Relaxed structures from a DFT study of a Si vacancy near the interface of Si4O5N2 on Si(001)

They can include metastable forms and reference structures, such as a clean host or a free molecule. Learned potentials proposed many of the starting structures, and made any amorphous part.

A periodic cell (H6N22O54Si153, charge +2), relaxed in r2SCAN:
235
Lattice="11.5491 0 0 0 11.5491 0 -0.5436 -0.5228 28.8671" pbc="T T T"
O 10.899 7.227 0.156
O 0.384 11.383 0.312
O 3.284 11.368 0.341
Si 9.269 3.833 0.541
Si 10.286 11.431 0.481
Si 4.919 11.389 0.613
Si 2.157 3.544 0.705
Si 4.434 7.588 0.725
O 5.372 6.284 0.82
Si 5.124 3.304 0.89
Si 2.133 7.495 0.903
Si 9.462 7.421 0.992
Si 1.825 11.363 1.13
Si 9.505 1.79 1.779
Si 9.595 9.558 1.919
Si 5.508 5.246 2.112
Si 1.759 5.49 2.052
Si 9.393 5.494 2.215
O 4.852 8.316 2.209
Si 5.318 1.486 2.307
Si 1.825 1.798 2.314
Si 1.78 9.363 2.284
Si 5.61 9.906 2.305
Si 7.536 1.724 3.251
Si 11.291 1.876 3.378
Si 11.385 5.552 3.446
Si 7.684 9.574 3.357
Si 3.631 5.45 3.515
Si 7.434 5.546 3.453
Si 3.773 9.143 3.466
Si 11.354 9.444 3.498
Si 3.489 1.47 3.944
Si 11.435 -0.078 4.713
Si 7.524 7.564 4.705
Si 7.676 11.452 4.744
Si 7.509 3.611 4.768
Si 11.368 7.5 4.804
Si 11.37 3.696 4.864
Si 3.653 3.59 4.96
Si 3.691 7.362 4.95
Si 1.967 0.067 5.866
Si 9.433 7.532 6.133
Si 9.572 -0.109 6.177
Si 5.636 3.676 6.202
Si 9.425 3.699 6.175
Si 5.673 7.516 6.178
Si 1.73 7.572 6.195
Si 1.724 3.746 6.261
Si 5.906 11.414 6.281
Si 1.857 9.635 7.331
Si 1.79 1.771 7.502
Si 9.435 5.633 7.54
Si 5.619 9.459 7.511
Si 9.499 9.488 7.481
Si 5.612 1.773 7.562
Si 9.49 1.785 7.55
Si 5.662 5.611 7.563
Si 1.745 5.679 7.598
Si 3.67 9.529 8.835
Si -0.073 9.564 8.783
Si 7.573 1.737 8.916
Si -0.12 1.752 8.893
Si 3.684 1.752 8.902
Si 3.708 5.648 8.911
Si 7.553 5.631 8.942
Si 11.364 5.654 8.927
Si 7.591 9.518 8.876
Si -0.131 3.684 10.242
Si 3.702 3.684 10.24
Si 3.674 7.621 10.226
Si 7.537 7.597 10.249
Si -0.114 7.65 10.198
Si -0.137 -0.154 10.275
Si 3.679 -0.157 10.271
Si 7.533 -0.157 10.307
Si 7.531 3.678 10.251
Si 9.475 3.627 11.569
Si 1.791 3.66 11.616
Si 5.613 3.689 11.612
Si 1.768 7.583 11.632
Si 5.596 7.687 11.588
Si 9.504 7.659 11.561
Si 1.784 -0.164 11.674
Si 5.579 -0.15 11.655
Si 9.488 -0.148 11.65
Si 9.509 5.635 12.766
Si 5.552 5.71 12.819
Si 1.77 5.6 12.931
Si 1.762 1.763 13.045
Si 5.578 1.769 13.008
Si 9.463 1.765 13.031
Si 1.816 9.474 13.071
Si 5.628 9.536 13.104
Si 9.464 9.51 13.053
Si 7.547 5.793 13.995
Si -0.203 5.449 14.213
Si 3.706 5.685 14.286
Si -0.169 1.712 14.427
Si 7.5 1.731 14.365
Si 3.687 1.819 14.428
Si -0.141 9.429 14.39
Si 3.724 9.472 14.52
Si 7.572 9.639 14.501
Si 7.352 3.876 15.25
Si -0.123 7.366 15.511
Si 7.547 7.554 15.561
Si 3.622 3.82 15.729
Si -0.179 -0.227 15.806
Si 3.74 -0.09 15.813
Si -0.258 3.625 15.812
Si 3.741 7.481 15.857
Si 7.629 -0.002 16.054
Si 9.07 3.861 16.739
Si 5.641 4.455 16.772
Si 9.491 7.084 16.77
Si 5.792 6.809 16.924
Si 1.69 6.885 16.918
Si 1.752 0.181 17.024
H 1.733 1.68 17.023
Si 1.712 4.377 17.058
Si 5.58 -0.032 17.315
N 9.282 5.429 17.403
Si 9.685 -0.034 17.483
O 8.303 2.755 17.757
O 1.369 7.849 18.213
O 5.359 10.116 18.203
O 6.056 3.96 18.314
N 5.649 1.35 18.433
N 9.761 7.634 18.406
O 10.239 1.112 18.547
O 1.978 3.71 18.541
O 6.293 6.991 18.478
O 9.471 10.232 18.451
Si 6.905 2.602 18.601
Si 9.684 6.007 18.945
Si 1.843 -0.051 19.365
Si 9.381 8.938 19.42
O 11.114 5.441 19.455
Si 4.423 9.941 19.549
N 3.559 -0.099 19.615
O 3.411 8.668 19.55
Si 1.803 8.374 19.678
Si 4.537 1.327 19.801
N 1.044 1.488 19.949
Si 7.122 7.074 19.875
Si 1.915 3.043 20.028
N 7.793 8.671 20.014
N 1.182 9.991 20.047
Si 10.868 1.317 20.053
O 7.405 2.324 20.106
N 8.464 5.931 20.12
N 3.476 2.53 20.576
O 1.34 7.104 20.666
O 7.554 -0.296 20.811
Si 0.427 5.705 20.812
O 10.368 9.023 20.758
O 5.406 9.708 20.811
O 10.622 -0.007 20.943
O 10.145 2.501 20.901
H 6.116 6.849 20.914
O 1.308 4.298 20.966
Si 7.01 9.75 21.071
Si 7.046 1.192 21.239
Si -0.097 10.179 21.187
N 5.364 1.171 21.356
Si 8.986 5.652 21.728
N 10.724 5.878 22.024
H 2.896 0.525 22.099
Si 3.87 1.621 22.082
O 8.611 4.16 22.226
Si 9.249 2.68 22.265
O 7.997 1.656 22.462
O 8.059 6.687 22.573
O 7.302 9.273 22.609
O 0.559 10.306 22.681
Si 7.205 7.825 23.329
O 5.612 7.458 23.419
O 10.175 2.47 23.569
O 3.918 2.054 23.663
H 1.179 4.67 23.732
Si 10.933 6.16 23.711
O 10.801 7.745 24.079
Si 1.014 10.855 24.164
H 7.014 4.385 24.348
N 0.824 5.431 24.298
O 2.517 -0.091 24.402
O 3.217 8.126 24.403
O 9.618 5.545 24.469
O 0.042 0.522 24.58
Si 4.687 7.527 24.741
Si 3.571 1.038 24.922
Si 10.501 1.651 24.917
N 7.807 7.754 24.939
N 7.066 4.949 25.186
N 0.874 9.481 25.183
Si 8.346 6.084 25.317
O 4.922 0.289 25.419
O 4.56 6.035 25.416
Si 10.896 8.742 25.357
O 9.775 9.9 25.443
O 9.212 0.924 25.587
Si 2.174 8.479 25.608
Si 1.302 5.507 25.948
N 5.358 8.609 25.916
O -0.47 2.72 25.978
N 7.261 10.562 26.041
Si 7.05 8.838 26.063
O 3.034 1.922 26.179
Si 5.7 5.151 26.192
O 1.768 7.03 26.218
Si 8.896 11.022 26.226
O 2.43 4.434 26.401
Si 5.933 -0.048 26.65
O 10.851 7.882 26.727
O 2.927 9.261 26.807
N 5.057 3.69 26.863
Si 3.369 3.278 27.032
N -0.036 5.207 27.006
N 8.825 6.136 26.95
O 6.493 1.327 27.32
Si -0.427 3.565 27.342
Si 4.458 9.12 27.265
O 6.247 6.058 27.438
Si 10.422 6.47 27.407
O 7.463 8.392 27.582
O 9.222 11.028 27.825
N 5.073 10.616 27.9
Si 6.033 2.748 27.972
Si 7.597 6.796 27.952
O 9.775 3.511 28.205
O 0.63 2.804 28.304
H 1.121 7.226 28.409
O 4.502 8.059 28.495
O 7.329 3.495 28.58
N 3.142 3.033 28.771

A periodic cell (H6N22O54Si153, charge +2), relaxed in r2SCAN:
235
Lattice="11.5491 0 0 0 11.5491 0 -0.5436 -0.5228 28.8671" pbc="T T T"
O 10.904 7.25 0.164
Si 9.336 3.807 0.546
O 3.317 11.219 0.497
Si 2.219 3.508 0.586
O 0.483 11.047 0.618
Si 10.383 11.291 0.573
Si 4.966 11.395 0.701
Si 5.26 3.506 0.782
O 5.487 6.477 0.917
Si 4.516 7.766 0.918
Si 9.462 7.373 1.002
Si 2.214 7.557 1.061
Si 1.942 11.173 1.406
Si 9.614 1.74 1.795
Si 1.734 5.447 1.973
Si 9.537 9.492 1.985
Si 5.559 1.674 2.067
Si 5.52 5.361 2.134
Si 1.88 1.804 2.235
Si 9.356 5.455 2.243
O 4.913 8.478 2.353
Si 5.385 10.026 2.631
Si 2.006 9.121 2.811
Si 7.644 1.714 3.249
Si 11.392 1.821 3.398
Si 11.375 5.502 3.423
Si 7.609 9.64 3.425
Si 3.571 5.543 3.462
Si 7.42 5.576 3.505
Si 11.334 9.371 3.544
Si 3.781 1.753 3.569
Si 3.325 7.649 4.58
Si 3.955 11.2 4.567
Si 7.406 7.62 4.717
Si 7.697 -0.066 4.827
Si 7.522 3.61 4.768
Si 11.234 7.428 4.846
Si 11.445 11.387 4.763
Si 3.684 3.688 4.9
Si 11.378 3.657 4.862
Si 5.392 7.666 5.966
Si 1.926 11.265 5.977
Si 5.714 11.416 6.121
Si 1.751 3.612 6.213
Si 5.629 3.678 6.186
Si 9.43 3.664 6.177
Si 1.624 7.454 6.174
Si 9.298 7.511 6.155
Si 9.577 11.431 6.197
Si 5.535 5.707 7.415
Si 1.82 1.622 7.455
Si 5.606 1.754 7.528
Si 9.381 5.604 7.535
Si 1.727 9.433 7.455
Si 5.587 9.491 7.469
Si 9.442 9.465 7.497
Si 9.488 1.764 7.573
Si 1.713 5.557 7.559
Si 3.646 9.471 8.823
Si 7.507 9.469 8.85
Si 11.379 9.473 8.847
Si -0.097 1.697 8.865
Si 3.689 1.709 8.876
Si 7.53 1.722 8.885
Si 3.668 5.609 8.874
Si 7.441 5.645 8.855
Si 11.328 5.598 8.9
Si -0.155 3.631 10.215
Si 3.669 3.649 10.209
Si 7.471 3.678 10.187
Si -0.163 7.567 10.22
Si 3.652 7.574 10.213
Si 7.512 7.568 10.225
Si 7.498 -0.183 10.272
Si -0.171 11.355 10.272
Si 3.648 11.353 10.253
Si 9.424 3.607 11.516
Si 5.556 -0.189 11.634
Si 9.445 -0.183 11.623
Si 1.764 3.638 11.598
Si 5.582 3.653 11.585
Si 1.743 7.546 11.621
Si 5.575 7.635 11.575
Si 9.458 7.59 11.565
Si 1.755 -0.196 11.661
Si 9.482 5.581 12.76
Si 5.522 5.666 12.807
Si 1.748 5.572 12.92
Si 1.733 1.737 13.023
Si 5.545 1.741 12.986
Si 9.419 1.739 12.99
Si 9.437 9.473 13.026
Si 1.793 9.441 13.057
Si 5.602 9.498 13.081
Si 7.524 5.743 13.992
Si -0.229 5.422 14.209
Si 3.682 5.655 14.282
Si -0.207 1.695 14.399
Si 7.476 1.698 14.35
Si 3.657 1.791 14.414
Si -0.174 9.403 14.376
Si 3.703 9.442 14.507
Si 7.552 9.6 14.483
Si 7.314 3.837 15.247
Si -0.14 7.341 15.502
Si 7.526 7.517 15.545
Si 3.593 3.791 15.718
Si -0.199 -0.244 15.781
Si 3.717 -0.118 15.8
Si -0.276 3.601 15.795
Si 3.725 7.457 15.848
Si 7.608 -0.037 16.034
Si 9.049 3.839 16.735
Si 5.612 4.432 16.768
Si 9.474 7.056 16.771
Si 5.779 6.787 16.928
Si 1.671 6.872 16.918
Si 1.728 0.156 17.018
H 1.707 1.655 17.011
Si 1.69 4.357 17.056
Si 5.562 -0.055 17.306
N 9.261 5.403 17.406
Si 9.677 -0.052 17.476
O 8.28 2.733 17.744
O 1.36 7.848 18.207
O 5.344 10.097 18.196
O 6.031 3.942 18.308
N 5.63 1.332 18.414
N 9.749 7.612 18.403
O 9.48 10.209 18.438
O 10.222 1.103 18.535
O 1.962 3.688 18.533
O 6.293 6.966 18.478
Si 6.881 2.584 18.589
Si 9.668 5.987 18.953
Si 1.827 -0.068 19.366
O 11.103 5.423 19.45
Si 9.381 8.921 19.419
N 3.544 -0.116 19.603
O 3.404 8.653 19.552
Si 4.416 9.927 19.55
Si 1.794 8.364 19.678
Si 4.52 1.31 19.788
N 1.027 1.474 19.943
Si 7.116 7.066 19.881
Si 10.849 1.308 20.046
Si 1.904 3.026 20.025
N 7.789 8.664 20.003
O 7.383 2.324 20.093
N 8.457 5.924 20.135
N 1.174 9.978 20.06
N 3.467 2.514 20.566
O 1.339 7.086 20.654
O 7.552 -0.294 20.776
Si 0.42 5.692 20.806
O 10.366 9.012 20.758
O 5.41 9.7 20.805
O 10.597 -0.021 20.922
O 10.123 2.491 20.894
H 6.107 6.85 20.919
O 1.301 4.285 20.958
Si 7.016 9.752 21.062
Si 7.033 1.185 21.221
Si -0.109 10.179 21.2
N 5.353 1.145 21.332
Si 8.989 5.661 21.75
N 10.732 5.888 22.023
H 2.88 0.525 22.096
Si 3.873 1.603 22.076
O 8.621 4.165 22.242
Si 9.233 2.671 22.266
O 7.968 1.66 22.448
O 8.069 6.712 22.584
O 7.345 9.303 22.598
O 0.536 10.357 22.694
Si 7.236 7.869 23.349
O 5.636 7.548 23.432
O 10.148 2.417 23.563
O 3.974 2.023 23.653
H 1.285 4.797 23.722
Si 10.964 6.202 23.705
O 10.809 7.79 24.05
Si 1.019 10.89 24.183
H 7.068 4.433 24.298
N 0.867 5.513 24.301
O 2.535 -0.081 24.396
O 3.24 8.194 24.419
O 9.658 5.581 24.465
O 0.073 0.568 24.64
Si 4.71 7.597 24.757
Si 3.611 1.024 24.926
Si 10.486 1.666 24.947
N 7.833 7.791 24.961
N 7.1 5.002 25.133
N 0.885 9.508 25.187
Si 8.385 6.116 25.314
Si 10.912 8.762 25.35
O 4.586 6.085 25.376
O 9.79 9.915 25.434
O 4.944 0.256 25.452
Si 2.201 8.537 25.633
O 9.237 0.919 25.669
O 10.97 2.82 25.959
Si 1.358 5.574 25.953
N 5.379 8.639 25.969
O 3.069 1.943 26.15
Si 5.728 5.191 26.127
Si 7.074 8.848 26.119
N 7.31 10.57 26.155
O 2.486 4.473 26.328
O 1.827 7.088 26.266
Si 8.959 11.007 26.305
Si 5.952 -0.04 26.706
N 5.113 3.708 26.74
O 10.868 7.891 26.712
O 2.948 9.354 26.805
N 8.859 6.125 26.949
Si 3.424 3.317 26.964
N 0.031 5.255 27.018
O 6.498 1.353 27.325
Si -0.355 3.611 27.334
Si 4.46 9.168 27.311
O 6.264 6.05 27.412
Si 10.451 6.488 27.418
O 7.498 8.365 27.62
Si 6.124 2.837 27.881
O 9.443 10.949 27.873
Si 7.616 6.761 27.959
N 5.084 10.646 27.962
O 0.794 2.773 28.106
O 7.525 3.468 28.396
O 10.009 3.601 28.412
O 4.469 8.153 28.564
N 3.232 3.105 28.711
H 1.103 7.561 28.675

A periodic cell (H6N22O54Si153, charge +3, net moment 1 μB), relaxed in r2SCAN:
235
Lattice="11.5491 0 0 0 11.5491 0 -0.5436 -0.5228 28.8671" pbc="T T T"
O 10.889 7.28 0.157
O 0.389 11.346 0.335
O 3.278 11.411 0.346
Si 10.29 11.421 0.483
Si 9.295 3.855 0.551
Si 4.909 11.318 0.634
Si 2.153 3.659 0.655
O 5.287 6.242 0.748
Si 4.524 7.668 0.797
Si 5.128 3.409 0.867
Si 9.444 7.438 0.982
Si 2.231 7.687 1.053
Si 1.83 11.395 1.143
Si 9.597 1.805 1.789
Si 9.505 9.575 1.917
Si 1.769 5.608 2.044
Si 5.595 1.494 2.097
Si 5.477 5.327 2.119
Si 1.808 1.888 2.228
Si 9.392 5.519 2.22
O 5.143 8.261 2.198
Si 1.838 9.515 2.492
Si 5.349 9.86 2.52
Si 7.662 1.763 3.264
Si 11.35 1.869 3.426
Si 3.784 2.029 3.386
Si 7.426 5.603 3.446
Si 11.392 5.571 3.439
Si 7.578 9.641 3.376
Si 3.625 5.686 3.523
Si 11.284 9.448 3.482
Si 3.47 9.938 4.173
Si 7.498 7.614 4.71
Si 11.419 11.415 4.74
Si 7.69 -0.07 4.767
Si 7.545 3.659 4.753
Si 11.347 7.505 4.814
Si 11.395 3.708 4.859
Si 3.725 3.778 4.929
Si 3.643 7.645 4.933
Si 1.944 11.189 5.899
Si 9.407 7.523 6.133
Si 1.771 3.616 6.208
Si 5.68 3.683 6.198
Si 9.451 3.693 6.176
Si 1.706 7.465 6.219
Si 5.633 7.537 6.168
Si 9.567 11.425 6.206
Si 5.886 11.388 6.261
Si 1.883 1.589 7.395
Si 5.613 1.76 7.537
Si 5.659 5.618 7.549
Si 9.438 5.62 7.538
Si 1.749 9.435 7.485
Si 5.619 9.447 7.533
Si 9.474 9.46 7.499
Si 9.509 1.773 7.552
Si 1.758 5.546 7.578
Si -0.053 1.67 8.825
Si 3.702 1.694 8.889
Si 7.577 1.707 8.898
Si 3.711 5.597 8.905
Si 7.548 5.613 8.933
Si 11.376 5.587 8.913
Si -0.149 9.475 8.87
Si 3.663 9.467 8.865
Si 7.574 9.485 8.896
Si -0.108 3.604 10.202
Si 3.698 3.634 10.229
Si 7.526 3.648 10.23
Si -0.129 7.559 10.231
Si 3.685 7.558 10.244
Si 7.535 -0.179 10.306
Si 7.543 7.561 10.259
Si 3.683 11.348 10.28
Si -0.139 11.359 10.278
Si 9.484 3.563 11.532
Si 9.487 -0.183 11.648
Si 1.789 3.62 11.611
Si 5.616 3.637 11.603
Si 1.769 7.541 11.64
Si 5.61 7.63 11.607
Si 9.497 7.591 11.584
Si 1.779 -0.199 11.678
Si 5.589 -0.193 11.662
Si 5.546 5.648 12.826
Si 9.515 5.561 12.75
Si 1.778 5.561 12.928
Si 1.764 1.729 13.044
Si 5.575 1.734 13.011
Si 9.46 1.725 13.023
Si 9.471 9.469 13.044
Si 1.823 9.436 13.072
Si 5.631 9.491 13.107
Si 7.568 5.723 13.998
Si -0.206 5.41 14.211
Si 3.704 5.645 14.299
Si -0.177 1.675 14.427
Si 7.51 1.681 14.373
Si 3.683 1.783 14.435
Si -0.144 9.399 14.39
Si 3.727 9.44 14.524
Si 7.583 9.597 14.5
Si 7.32 3.822 15.252
Si -0.11 7.332 15.499
Si 7.547 7.502 15.54
Si 3.61 3.781 15.733
Si -0.171 -0.26 15.803
Si 3.74 -0.124 15.819
Si -0.247 3.597 15.797
Si 3.744 7.452 15.859
Si 7.629 -0.047 16.055
Si 9.067 3.828 16.749
Si 5.626 4.425 16.786
Si 9.499 7.052 16.769
Si 5.796 6.78 16.925
Si 1.691 6.865 16.929
Si 1.752 0.156 17.033
H 1.726 1.655 17.014
Si 1.708 4.355 17.075
Si 5.579 -0.061 17.324
N 9.292 5.394 17.396
Si 9.695 -0.061 17.485
O 8.291 2.733 17.751
O 1.363 7.839 18.211
O 5.356 10.088 18.203
O 6.05 3.937 18.322
N 5.645 1.326 18.43
N 9.761 7.608 18.398
O 9.484 10.203 18.444
O 10.239 1.101 18.531
O 1.977 3.683 18.545
O 6.31 6.965 18.468
Si 6.895 2.576 18.608
Si 9.683 5.984 18.953
Si 1.842 -0.072 19.378
Si 9.386 8.914 19.421
O 11.115 5.419 19.45
O 3.409 8.645 19.548
N 3.559 -0.122 19.614
Si 4.422 9.918 19.554
Si 1.8 8.357 19.682
Si 4.534 1.304 19.807
N 1.04 1.467 19.95
Si 7.123 7.057 19.878
Si 10.863 1.302 20.047
Si 1.915 3.021 20.039
N 7.795 8.654 20.005
O 7.406 2.309 20.105
N 8.464 5.912 20.12
N 1.181 9.972 20.054
N 3.477 2.509 20.578
O 1.341 7.082 20.659
O 7.555 -0.309 20.788
Si 0.426 5.686 20.814
O 10.373 9 20.754
O 5.41 9.687 20.808
O 10.603 -0.029 20.918
O 10.139 2.489 20.886
H 6.107 6.833 20.906
O 1.306 4.279 20.966
Si 7.015 9.738 21.063
Si 7.049 1.174 21.238
Si -0.104 10.169 21.19
N 5.368 1.151 21.353
Si 8.988 5.643 21.736
N 10.727 5.875 22.024
H 2.904 0.513 22.106
Si 3.88 1.606 22.091
O 8.61 4.15 22.22
Si 9.249 2.67 22.257
O 8.002 1.639 22.456
O 8.058 6.687 22.562
O 7.319 9.275 22.599
O 0.546 10.335 22.68
Si 7.209 7.83 23.324
O 5.614 7.474 23.4
O 10.182 2.463 23.551
O 3.944 2.044 23.666
H 1.245 4.755 23.735
Si 10.941 6.183 23.711
O 10.787 7.769 24.067
Si 1.01 10.878 24.167
H 7.031 4.401 24.332
N 0.841 5.485 24.308
O 2.517 -0.077 24.398
O 3.21 8.135 24.396
O 9.627 5.557 24.46
O 0.048 0.546 24.601
Si 4.686 7.543 24.722
Si 3.572 1.042 24.932
Si 10.496 1.672 24.917
N 7.813 7.767 24.931
N 7.079 4.963 25.171
N 0.871 9.498 25.173
Si 8.358 6.098 25.311
Si 10.89 8.769 25.345
O 4.566 6.047 25.39
O 9.769 9.929 25.427
O 4.908 0.292 25.463
O 9.209 0.948 25.594
Si 2.178 8.511 25.608
N 5.363 8.622 25.892
O 11.048 2.774 25.958
Si 1.318 5.561 25.961
Si 7.053 8.851 26.055
N 7.26 10.579 26.057
O 3.02 1.95 26.164
Si 5.706 5.17 26.167
Si 8.897 11.042 26.228
O 1.786 7.076 26.262
O 2.44 4.473 26.395
Si 5.927 -0.05 26.686
O 10.845 7.924 26.723
N 5.068 3.699 26.827
O 2.941 9.326 26.775
N 8.834 6.153 26.944
Si 3.373 3.304 27.005
N -0.029 5.263 27.005
Si 4.461 9.121 27.244
Si -0.435 3.624 27.314
O 6.466 1.328 27.371
O 6.251 6.057 27.424
Si 10.423 6.516 27.41
O 7.462 8.399 27.572
O 9.239 -0.504 27.826
Si 7.595 6.803 27.939
N 5.088 10.586 27.929
Si 6.046 2.787 27.951
O 0.655 2.878 28.248
O 9.796 3.561 28.221
O 4.492 8.047 28.447
O 7.352 3.488 28.586
H 1.096 7.531 28.624
N 3.15 3.062 28.752

A periodic cell (H6N22O54Si153, charge +4), relaxed in r2SCAN:
235
Lattice="11.5491 0 0 0 11.5491 0 -0.5436 -0.5228 28.8671" pbc="T T T"
O 10.888 7.283 0.157
O 0.393 11.341 0.348
O 3.281 11.412 0.352
Si 9.292 3.857 0.543
Si 10.296 11.421 0.479
Si 4.913 11.315 0.629
Si 2.143 3.663 0.655
O 5.285 6.245 0.749
Si 4.522 7.67 0.793
Si 5.109 3.412 0.869
Si 9.443 7.44 0.977
Si 2.229 7.695 1.053
Si 1.836 11.398 1.149
Si 9.601 1.809 1.793
Si 9.506 9.574 1.923
Si 1.77 5.616 2.043
Si 5.604 1.492 2.09
Si 5.472 5.33 2.118
Si 1.808 1.894 2.228
Si 9.396 5.52 2.221
O 5.135 8.261 2.201
Si 1.845 9.516 2.503
Si 5.352 9.86 2.515
Si 7.666 1.766 3.262
Si 11.353 1.868 3.428
Si 3.796 2.048 3.366
Si 7.426 5.6 3.441
Si 11.394 5.574 3.438
Si 7.578 9.639 3.374
Si 3.623 5.697 3.523
Si 11.287 9.454 3.484
Si 3.484 9.944 4.183
Si 7.498 7.612 4.709
Si 11.417 11.416 4.747
Si 7.686 -0.07 4.762
Si 7.546 3.66 4.754
Si 11.35 7.505 4.816
Si 11.397 3.711 4.86
Si 3.727 3.787 4.919
Si 3.646 7.649 4.931
Si 1.941 11.191 5.907
Si 9.405 7.525 6.13
Si 1.776 3.613 6.202
Si 5.677 3.68 6.194
Si 9.451 3.691 6.174
Si 1.71 7.465 6.218
Si 5.633 7.534 6.168
Si 9.558 11.425 6.205
Si 5.881 11.381 6.259
Si 1.881 1.588 7.395
Si 5.61 1.757 7.532
Si 5.659 5.615 7.546
Si 9.442 5.62 7.535
Si 1.749 9.433 7.486
Si 5.621 9.441 7.533
Si 9.473 9.46 7.498
Si 9.507 1.774 7.551
Si 1.76 5.543 7.572
Si -0.055 1.671 8.822
Si 3.699 1.695 8.889
Si 7.57 1.706 8.892
Si 3.711 5.595 8.902
Si 7.548 5.61 8.928
Si 11.377 5.586 8.909
Si -0.15 9.474 8.867
Si 3.663 9.463 8.867
Si 7.573 9.482 8.895
Si -0.108 3.604 10.198
Si 3.697 3.634 10.227
Si 7.527 3.647 10.224
Si -0.128 7.558 10.225
Si 3.687 7.553 10.241
Si 7.537 -0.179 10.299
Si 7.546 7.558 10.253
Si 3.685 11.347 10.279
Si -0.139 11.358 10.272
Si 9.482 3.563 11.527
Si 9.486 -0.184 11.641
Si 1.785 3.624 11.611
Si 5.616 3.637 11.601
Si 1.768 7.542 11.639
Si 5.613 7.622 11.607
Si 9.498 7.587 11.58
Si 1.774 -0.197 11.678
Si 5.592 -0.197 11.662
Si 9.517 5.559 12.744
Si 5.544 5.643 12.825
Si 1.781 5.565 12.925
Si 1.766 1.731 13.039
Si 5.574 1.735 13.006
Si 9.461 1.722 13.013
Si 9.472 9.467 13.034
Si 1.827 9.436 13.069
Si 5.632 9.486 13.1
Si 7.572 5.717 14
Si -0.21 5.411 14.211
Si 3.705 5.646 14.302
Si -0.181 1.678 14.428
Si 7.514 1.677 14.373
Si 3.682 1.784 14.438
Si -0.149 9.4 14.391
Si 3.729 9.44 14.526
Si 7.587 9.592 14.498
Si 7.314 3.816 15.249
Si -0.102 7.331 15.496
Si 7.548 7.499 15.534
Si 3.61 3.78 15.732
Si -0.163 -0.258 15.796
Si 3.74 -0.125 15.818
Si -0.24 3.6 15.793
Si 3.75 7.453 15.86
Si 7.629 -0.053 16.046
Si 9.065 3.826 16.753
Si 5.628 4.424 16.791
Si 9.5 7.048 16.774
Si 5.8 6.78 16.93
Si 1.693 6.868 16.936
Si 1.753 0.158 17.041
H 1.719 1.657 17.008
Si 1.711 4.357 17.082
Si 5.581 -0.062 17.332
N 9.294 5.391 17.394
Si 9.704 -0.061 17.496
O 8.293 2.731 17.751
O 1.363 7.844 18.21
O 5.356 10.085 18.2
O 6.054 3.936 18.322
N 5.647 1.325 18.43
N 9.763 7.606 18.397
O 9.488 10.199 18.44
O 10.244 1.103 18.533
O 1.981 3.678 18.544
O 6.318 6.965 18.467
Si 6.897 2.573 18.614
Si 9.684 5.982 18.958
Si 1.845 -0.072 19.388
O 11.118 5.418 19.447
Si 9.388 8.911 19.425
O 3.411 8.643 19.544
N 3.562 -0.123 19.611
Si 4.423 9.914 19.556
Si 1.802 8.357 19.686
Si 4.536 1.302 19.812
Si 7.125 7.056 19.883
N 1.043 1.466 19.952
Si 1.918 3.02 20.044
N 7.797 8.653 20.005
Si 10.866 1.303 20.055
O 7.409 2.306 20.108
N 8.463 5.911 20.12
N 1.183 9.972 20.055
N 3.48 2.508 20.579
O 1.341 7.08 20.656
O 7.557 -0.309 20.786
Si 0.426 5.685 20.816
O 10.377 8.998 20.753
O 5.413 9.685 20.806
O 10.603 -0.032 20.916
O 10.139 2.489 20.888
H 6.103 6.833 20.905
O 1.307 4.278 20.964
Si 7.018 9.738 21.066
Si 7.053 1.171 21.243
Si -0.102 10.168 21.194
N 5.37 1.149 21.355
Si 8.987 5.642 21.739
N 10.727 5.875 22.023
H 2.908 0.51 22.106
Si 3.883 1.605 22.095
O 8.607 4.149 22.219
Si 9.249 2.671 22.261
O 8.005 1.637 22.459
O 8.055 6.688 22.559
O 7.321 9.275 22.599
O 0.551 10.333 22.68
Si 7.208 7.83 23.325
O 5.613 7.474 23.4
O 10.183 2.468 23.553
O 3.944 2.045 23.668
H 1.238 4.75 23.742
Si 10.94 6.184 23.712
O 10.785 7.77 24.066
Si 1.012 10.877 24.168
H 7.027 4.398 24.337
N 0.84 5.487 24.311
O 2.519 -0.079 24.4
O 3.207 8.133 24.398
O 9.625 5.557 24.459
O 0.048 0.544 24.595
Si 4.684 7.543 24.721
Si 3.571 1.042 24.933
Si 10.5 1.673 24.916
N 7.812 7.766 24.932
N 7.077 4.961 25.176
N 0.87 9.498 25.174
Si 8.355 6.097 25.311
Si 10.889 8.77 25.343
O 4.564 6.048 25.392
O 9.768 9.93 25.425
O 4.91 0.297 25.467
O 9.213 0.952 25.599
Si 2.176 8.51 25.61
N 5.364 8.624 25.891
O -0.489 2.773 25.954
Si 1.314 5.564 25.962
Si 7.053 8.854 26.054
N 7.262 10.582 26.059
O 3.017 1.95 26.165
Si 5.704 5.172 26.169
Si 8.899 11.045 26.225
O 1.783 7.077 26.269
O 2.436 4.475 26.399
Si 5.93 -0.047 26.687
O 10.841 7.927 26.723
N 5.064 3.7 26.835
O 2.939 9.325 26.777
N 8.83 6.153 26.945
Si 3.367 3.305 27.003
N -0.034 5.263 27.006
Si 4.461 9.122 27.24
Si -0.445 3.626 27.308
O 6.466 1.329 27.381
O 6.247 6.058 27.429
Si 10.42 6.52 27.408
O 7.46 8.401 27.573
O 9.245 -0.505 27.826
Si 7.59 6.806 27.936
N 5.088 10.587 27.928
Si 6.04 2.787 27.953
O 9.769 3.552 28.192
O 0.63 2.884 28.264
O 4.492 8.053 28.45
O 7.331 3.49 28.617
H 1.086 7.55 28.63
N 3.137 3.062 28.751
